Relaxed surfaces of CdBa3Ti4O12 (Im-3m)

Miller indices refer to the conventional cell with roughly a = 7.9 Å. A slab's termination, or an adsorbate's site, needn't be the most stable one. Unless it was free, the lattice is the bulk crystal's, which may come from another functional.

A (211) slab (12 Ba, 4 Cd, 48 O and 16 Ti atoms), relaxed in r2SCAN with the first 24 atoms held:
80
Lattice="6.853 0 0 0 11.1909 0 0 0 28.7507" pbc="T T F"
O 4.569 1.387 12.732
O 4.569 9.804 12.732
O 4.589 4.209 12.76
O 4.589 6.982 12.76
Ba 0 0 13.561
Ti 3.427 0 13.561
O 0 2.822 13.561
Cd 0 5.595 13.561
Ti 3.427 5.595 13.561
O 0 8.368 13.561
O 2.284 1.387 14.39
O 2.264 4.209 14.361
O 2.264 6.982 14.361
O 2.284 9.804 14.39
O 4.549 0 15.19
Ti 1.142 2.798 15.176
Ba 4.569 2.798 15.176
O 4.589 5.595 15.162
Ti 1.142 8.393 15.176
Ba 4.569 8.393 15.176
O 0.02 1.387 15.991
O 0 4.209 15.962
O 0 6.982 15.962
O 0.02 9.804 15.991
O 4.151 2.821 7.518
O 4.151 8.374 7.518
Ba 6.557 2.761 8.448
Ba 6.558 8.431 8.448
O 6.691 5.596 8.794
Ti 3.212 2.692 8.942
Ti 3.213 8.499 8.943
O 6.26 0 9.096
O 1.945 1.362 9.208
O 1.946 9.828 9.211
O 2.213 4.191 9.427
O 2.214 7 9.425
Ti 0.898 0.001 10.124
Ti 1.006 5.596 10.103
O 4.52 2.654 10.262
Ba 4.482 5.596 10.333
O 4.521 8.533 10.262
Cd 4.653 0.003 10.754
O 6.788 4.188 11.112
O 6.788 7.002 11.112
O 0.007 1.439 11.215
O 0.007 9.751 11.215
O 2.427 0 11.849
Ba 2.253 2.805 11.979
Ti 5.79 2.83 11.973
O 2.273 5.596 12.006
Ba 2.253 8.387 11.978
Ti 5.788 8.363 11.97
Cd 1.921 0.027 16.422
O 2.235 2.768 16.737
Ti 5.748 5.597 16.703
Ti 5.535 0.024 16.831
Ba 2.369 5.587 16.756
O 2.254 8.422 16.761
O 4.637 6.958 17.632
O 4.635 1.396 17.655
O 4.645 4.271 17.743
O 4.639 9.815 17.692
O 0.166 0.005 18.33
O 0.181 5.609 18.301
Ba 0.105 2.797 18.423
Ba 0.11 8.427 18.39
Ti 3.585 8.4 18.649
Ti 3.619 2.839 18.742
O 2.433 1.452 19.436
O 2.332 4.169 19.442
O 2.353 7.007 19.378
O 2.447 9.731 19.454
Ti 1.372 0.002 19.722
Cd 4.901 5.842 19.723
Ti 1.245 5.607 19.816
O 4.772 8.276 19.939
O 4.79 2.703 19.997
Ba 4.778 0 20.364
O 6.716 5.653 20.915
O 0.327 11.185 21.096

A (211) slab (12 Ba, 4 Cd, 48 O and 16 Ti atoms), relaxed in r2SCAN with the first 26 atoms held:
80
Lattice="6.853 0 0 0 11.1909 0 0 0 28.7507" pbc="T T F"
Ti 1.142 0 12.76
Cd 4.569 0 12.76
O 4.569 2.773 12.76
Ti 1.142 5.595 12.76
Ba 4.569 5.595 12.76
O 4.569 8.418 12.76
O 6.833 1.387 13.561
O 0 4.209 13.589
O 0 6.982 13.589
O 6.833 9.804 13.561
O 2.305 0 14.361
Ba 2.284 2.798 14.375
Ti 5.711 2.798 14.375
O 2.264 5.595 14.39
Ba 2.284 8.393 14.375
Ti 5.711 8.393 14.375
O 4.569 1.387 15.162
O 4.589 4.209 15.19
O 4.589 6.982 15.19
O 4.569 9.804 15.162
Ba 0 0 15.991
Ti 3.427 0 15.991
O 0 2.822 15.991
Cd 0 5.595 15.991
Ti 3.427 5.595 15.991
O 0 8.368 15.991
O 5.303 5.955 7.904
Ba 4.525 8.331 7.919
O 4.288 11.074 7.95
Ti 1.09 2.901 8.237
O 6.799 1.595 8.547
O 6.617 9.865 8.7
O 0.547 4.471 8.806
Ti 5.5 11.187 9.197
O 2.389 2.526 9.321
Ba 2.101 10.981 9.419
Ti 5.581 5.473 9.556
O 2.388 8.029 9.584
Cd 2.205 5.775 10.009
O 4.537 4.116 10.212
O 4.697 6.949 10.318
O 4.481 9.751 10.296
O 4.572 1.27 10.534
Ti 3.514 2.629 11.149
O 0.07 5.667 11.086
Ti 3.437 8.452 11.127
Ba 6.845 8.471 11.085
O 0.079 0.024 11.223
Ba 6.837 2.727 11.225
O 2.275 4.213 11.81
O 2.293 1.427 11.943
O 2.32 9.796 11.921
O 2.309 6.97 12.044
O 2.26 1.375 16.707
O 2.249 4.201 16.83
O 2.276 7.022 16.807
O 2.293 9.809 16.941
O 4.489 5.62 17.528
Ba 4.585 8.322 17.525
Ti 1.131 2.857 17.624
Ti 1.055 8.224 17.602
O 4.499 0.072 17.665
Ba 4.576 2.876 17.666
O 6.85 6.866 18.217
O 6.725 1.353 18.433
O 0.088 4.156 18.455
O 0.032 9.712 18.539
Cd 2.363 0.179 18.742
O 2.181 2.434 19.167
Ti 5.841 11.069 19.194
Ba 2.467 5.385 19.332
O 2.18 8.121 19.43
Ti 5.921 5.592 19.554
O 4.022 10.067 19.945
O 4.805 4.27 20.051
O 4.622 7.191 20.204
Ti 3.479 8.496 20.514
O 6.118 0.359 20.847
Ba 0.043 2.736 20.831
O 0.28 5.479 20.8

A (211) slab (12 Ba, 4 Cd, 48 O and 16 Ti atoms), relaxed in r2SCAN with the first 30 atoms held:
80
Lattice="6.853 0 0 0 11.1909 0 0 0 27.9217" pbc="T T F"
O 6.833 1.387 11.931
O 6.833 9.804 11.931
O 0 4.209 11.96
O 0 6.982 11.96
O 2.305 0 12.732
Ba 2.284 2.798 12.746
Ti 5.711 2.798 12.746
Ba 2.284 8.393 12.746
Ti 5.711 8.393 12.746
O 2.264 5.595 12.76
O 4.569 1.387 13.532
O 4.569 9.804 13.532
O 4.589 4.209 13.561
O 4.589 6.982 13.561
Ba 0 0 14.361
Ti 3.427 0 14.361
O 0 2.822 14.361
Cd 0 5.595 14.361
Ti 3.427 5.595 14.361
O 0 8.368 14.361
O 2.284 1.387 15.19
O 2.264 4.209 15.162
O 2.264 6.982 15.162
O 2.284 9.804 15.19
O 4.549 0 15.991
Ti 1.142 2.798 15.976
Ba 4.569 2.798 15.976
O 4.589 5.595 15.962
Ti 1.142 8.393 15.976
Ba 4.569 8.393 15.976
Cd 1.364 5.595 7.209
Ba 2.142 0 7.718
O 1.977 2.758 7.955
O 1.977 8.433 7.955
Ti 5.435 5.595 8.116
O 4.347 1.497 8.433
O 4.347 9.693 8.433
O 4.475 4.177 8.473
O 4.475 7.014 8.473
Ti 5.171 0 8.93
O 0.1 0 9.231
Ti 3.098 2.844 9.287
Ti 3.098 8.347 9.287
O 6.651 5.595 9.422
Ba 6.693 2.811 9.567
Ba 6.693 8.38 9.567
O 2.178 1.408 10.267
O 2.189 4.216 10.302
O 2.189 6.975 10.302
O 2.178 9.783 10.267
Ti 1.185 0 11.144
O 4.613 2.879 11.198
Ti 1.145 5.595 11.227
Ba 4.489 5.595 11.207
O 4.613 8.311 11.198
Cd 4.533 0 11.514
O 0.035 1.43 16.737
O 0.035 9.761 16.737
O 0.122 4.163 16.851
O 0.122 7.028 16.851
Cd 2.189 0 17.212
O 2.381 2.583 17.685
Ba 2.38 5.595 17.706
O 2.381 8.608 17.685
Ti 5.998 0 17.791
Ti 5.848 5.595 17.784
O 4.649 4.147 18.458
O 4.649 7.043 18.458
O 4.894 1.383 18.692
O 4.894 9.808 18.692
O 0.577 0 18.863
Ti 3.625 2.673 19.025
Ti 3.625 8.518 19.025
O 0.104 5.595 19.143
Ba 0.249 2.818 19.489
Ba 0.249 8.373 19.489
O 2.681 3.662 20.385
O 2.681 7.529 20.385
O 2.591 2.189 20.544
O 2.591 9.002 20.544

A (411) slab (18 Ba, 6 Cd, 72 O and 24 Ti atoms), relaxed in r2SCAN with the first 44 atoms held:
120
Lattice="11.1909 0 0 -5.5955 11.8698 0 0 0 27.0239" pbc="T T F"
O 1.387 1.996 11.63
O 9.804 1.996 11.63
O 4.209 1.984 11.663
O 6.982 1.984 11.663
Ti 2.798 3.297 12.109
Ti 8.393 3.297 12.109
O -2.822 9.232 12.109
Ba 0 9.232 12.109
O 2.822 9.232 12.109
Cd 5.595 9.232 12.109
O -1.387 4.61 12.555
O 1.387 4.61 12.555
O 4.209 4.599 12.588
O 6.982 4.599 12.588
Ba 2.798 0 13.042
O 5.595 0.023 13.05
Ba 8.393 0 13.042
Ti 0 5.935 13.042
Ti 5.595 5.935 13.042
O 5.595 11.846 13.033
O -1.387 7.26 13.528
O 1.387 7.26 13.528
O 4.209 7.271 13.495
O 6.982 7.271 13.495
Ba 0 2.638 13.974
O 2.822 2.638 13.974
Cd 5.595 2.638 13.974
O 8.368 2.638 13.974
Ti -2.798 8.573 13.974
Ti 2.798 8.573 13.974
O -4.209 9.886 14.42
O 4.209 9.886 14.42
O -1.387 9.874 14.453
O 1.387 9.874 14.453
O 0 5.299 14.915
Ba 2.798 5.275 14.907
O 5.595 5.252 14.898
Ba 8.393 5.275 14.907
Ti 0 11.21 14.907
Ti 5.595 11.21 14.907
O 1.387 0.665 15.394
O 4.209 0.677 15.361
O 6.982 0.677 15.361
O 9.804 0.665 15.394
O 2.899 3.563 7.503
O 8.293 3.565 7.498
Ba 5.594 10.582 8.32
O -2.855 10.739 8.392
O 2.838 10.738 8.393
Ti 2.764 4.906 8.549
Ti 8.427 4.908 8.544
O -1.333 6.089 8.659
O 1.333 6.086 8.661
O 4.278 5.934 8.849
O 6.912 5.935 8.848
Cd 0.005 10.573 8.986
Ba 2.792 1.434 9.071
Ba 8.402 1.436 9.069
O 5.598 1.175 9.33
O 0.002 1.374 9.375
Ti 0 7.168 9.357
Ti 5.596 7.26 9.459
O 4.255 8.597 9.599
O 6.936 8.596 9.602
O -1.311 8.678 9.603
O 1.313 8.674 9.61
Ti -2.767 9.94 9.961
Ti 2.768 9.938 9.965
Ba 5.597 3.887 10.148
O 2.712 3.999 10.204
O 8.483 4.001 10.198
Cd -0.004 3.523 10.628
O -4.25 11.147 10.666
O -1.419 11.202 10.707
O 1.416 11.201 10.713
O 4.245 11.152 10.66
Ti -0.001 0.522 11.082
Ti 5.599 0.704 11.137
O -0.001 6.617 11.115
Ba -2.792 6.721 11.168
Ba 2.792 6.722 11.168
O 5.595 6.714 11.195
Cd 0.003 8.047 15.408
Ti 2.797 2.037 15.904
Ti 8.459 1.987 15.938
Ba 5.597 7.796 15.856
O -2.639 7.893 15.905
O 2.666 7.907 15.902
O 6.961 3.326 16.314
O -1.455 3.363 16.305
O 1.433 3.362 16.258
O 4.178 3.302 16.36
O -0.001 10.176 16.708
O 5.598 10.392 16.682
Ba -2.804 10.651 16.89
Ba 2.824 10.673 16.917
Ti 5.664 4.545 16.997
Ti 0.027 4.56 16.971
O 7.079 5.921 17.397
O 4.108 5.955 17.416
O -1.437 5.842 17.496
O 1.44 5.854 17.466
Ti -2.698 7.249 17.612
Ti 2.734 7.271 17.609
O 2.699 1.403 17.704
O 8.321 1.398 17.677
Ba 5.602 1.235 17.803
Cd 0.38 1.341 17.933
O 7.06 8.614 18.204
O 4.134 8.657 18.232
Ti 5.622 9.714 18.411
O 0.058 3.517 18.499
O -1.548 8.458 18.485
O 1.546 8.455 18.493
Ti 0.005 9.446 18.456
O 5.613 3.78 18.616
Ba 8.469 3.8 18.69
Ba 2.835 3.903 18.681
O 5.726 11.375 19.096
O 0.008 10.938 19.318

A (100) slab (9 Ba, 3 Cd, 36 O and 12 Ti atoms), relaxed in r2SCAN with the first 20 atoms held:
60
Lattice="7.9132 0 0 0 7.9132 0 0 0 25.7089" pbc="T T F"
O 1.961 0 11.892
O 5.952 0 11.892
O 0 1.961 11.892
Ti 1.978 1.978 11.874
O 3.957 1.996 11.857
Ti 5.935 1.978 11.874
O 1.996 3.957 11.857
O 5.917 3.957 11.857
Ti 1.978 5.935 11.874
O 3.957 5.917 11.857
Ti 5.935 5.935 11.874
O 0 5.952 11.892
Cd 0 0 13.852
Ba 3.957 0 13.852
O 1.961 1.961 13.852
O 5.952 1.961 13.852
Ba 0 3.957 13.852
Ba 3.957 3.957 13.852
O 1.961 5.952 13.852
O 5.952 5.952 13.852
O 1.976 0 7.843
O 5.937 0 7.843
O 0 1.976 7.843
O 0 5.937 7.843
O 3.957 1.982 7.873
O 1.982 3.957 7.873
O 5.932 3.957 7.873
O 3.957 5.932 7.873
Ti 1.947 1.947 8
Ti 5.966 1.947 8
Ti 1.947 5.966 8
Ti 5.966 5.966 8
Cd 3.957 3.957 9.013
Ba 0 0 9.847
Ba 3.957 0 9.814
O 1.947 1.947 9.831
O 5.967 1.947 9.831
Ba 0 3.957 9.814
O 1.947 5.967 9.831
O 5.967 5.967 9.831
O 1.954 0 15.878
O 5.96 0 15.878
O 0 1.954 15.878
Ti 1.956 1.956 15.914
O 3.957 1.98 15.892
Ti 5.957 1.956 15.914
O 1.98 3.957 15.892
O 5.933 3.957 15.892
O 3.957 5.933 15.892
O 0 5.96 15.878
Ti 1.956 5.957 15.914
Ti 5.957 5.957 15.914
Cd 3.957 3.957 17.2
Ba 0 0 17.801
Ba 3.957 0 17.839
O 1.973 1.973 17.801
O 5.941 1.973 17.801
Ba 0 3.957 17.839
O 1.973 5.941 17.801
O 5.941 5.941 17.801

A (310) slab (15 Ba, 5 Cd, 60 O and 20 Ti atoms), relaxed in r2SCAN with the first 36 atoms held:
100
Lattice="7.9132 0 0 -3.9566 12.5118 0 0 0 28.3339" pbc="T T F"
Ti 1.978 0 12.296
O 3.957 0.022 12.285
Ti 5.935 0 12.296
Ba 0 6.256 12.296
Ba 3.957 6.256 12.296
O 3.957 12.49 12.307
O 1.996 1.882 12.905
O 5.917 1.882 12.905
O -1.996 8.149 12.927
O 1.996 8.149 12.927
O 3.957 3.743 13.525
Ti 1.978 3.754 13.547
Ti 5.935 3.754 13.547
Ba 0 10.009 13.547
Cd 3.957 10.009 13.547
O 0 3.765 13.569
O 1.961 5.625 14.189
O 5.952 5.625 14.189
O -1.996 11.87 14.167
O 1.996 11.87 14.167
Ba 0 1.251 14.798
Ba 3.957 1.251 14.798
Ti -1.978 7.507 14.798
O 0 7.485 14.809
Ti 1.978 7.507 14.798
O 3.957 7.529 14.787
O 1.961 3.145 15.429
O 5.952 3.145 15.429
O -1.996 9.389 15.407
O 1.996 9.389 15.407
Cd 0 5.005 16.049
Ba 3.957 5.005 16.049
O 3.957 11.25 16.027
Ti -1.978 11.261 16.049
Ti 1.978 11.261 16.049
O 0 11.272 16.071
O 6.406 0.144 7.895
O 1.219 0.471 7.899
O -1.706 6.109 8.045
O 3.9 1.197 8.166
Ba 4.066 7.56 8.435
Ti 5.63 1.456 8.641
Ti 2.207 1.581 8.7
O 6.167 3.246 8.855
O 1.741 3.389 8.889
Cd -0.179 7.392 9.107
O -1.952 9.296 9.18
O 2.015 9.439 9.164
Ti 6.052 5.013 9.448
Ba -0.035 11.176 9.509
Ba 3.973 11.353 9.486
O 3.91 5.111 9.551
Ti 2.095 4.923 9.853
O -0.02 5.105 9.922
O 1.921 6.889 10.037
O 2.144 0.891 10.442
O 5.743 0.877 10.435
O -2.061 6.935 10.528
Ti 1.975 8.887 10.875
Ba -0.064 2.602 11.002
Ti -2.062 8.768 10.989
O 0.03 8.779 11.003
O 3.927 8.834 11.059
Cd 4.072 2.423 11.491
O 2.089 4.332 11.599
O 1.953 10.737 11.57
O -1.967 10.75 11.589
O 5.805 4.226 11.669
O -1.945 6.893 16.627
O 1.975 0.596 16.654
O 1.942 6.81 16.687
O 5.927 0.547 16.808
O 4.004 2.555 17.288
Ti 6.044 2.598 17.321
Ba -0.05 8.681 17.272
Ba 3.951 8.698 17.286
Ti 2.082 2.399 17.434
O 0.071 2.46 17.407
O 6.133 4.426 17.766
O 1.974 10.485 17.929
O -2.007 10.609 17.982
O 2.005 4.284 18.265
Ti 1.934 6.373 18.468
O 3.958 6.082 18.596
O 0.096 6.16 18.635
Ba 0.01 0.002 18.723
Cd 4.339 0.443 18.683
Ti 5.875 6.179 18.758
O 2.303 1.625 19.139
O 5.902 2.103 19.165
O -2.046 8.066 19.162
O 2.041 8.051 19.229
Ti -1.985 9.792 19.629
Ti 1.699 10.147 19.705
Ba -0.042 3.753 19.791
Ba 3.994 3.698 19.873
O -0.103 9.956 20.006
O 4.31 10.269 20.186
O 1.765 11.843 20.161
O 5.951 5.321 20.3
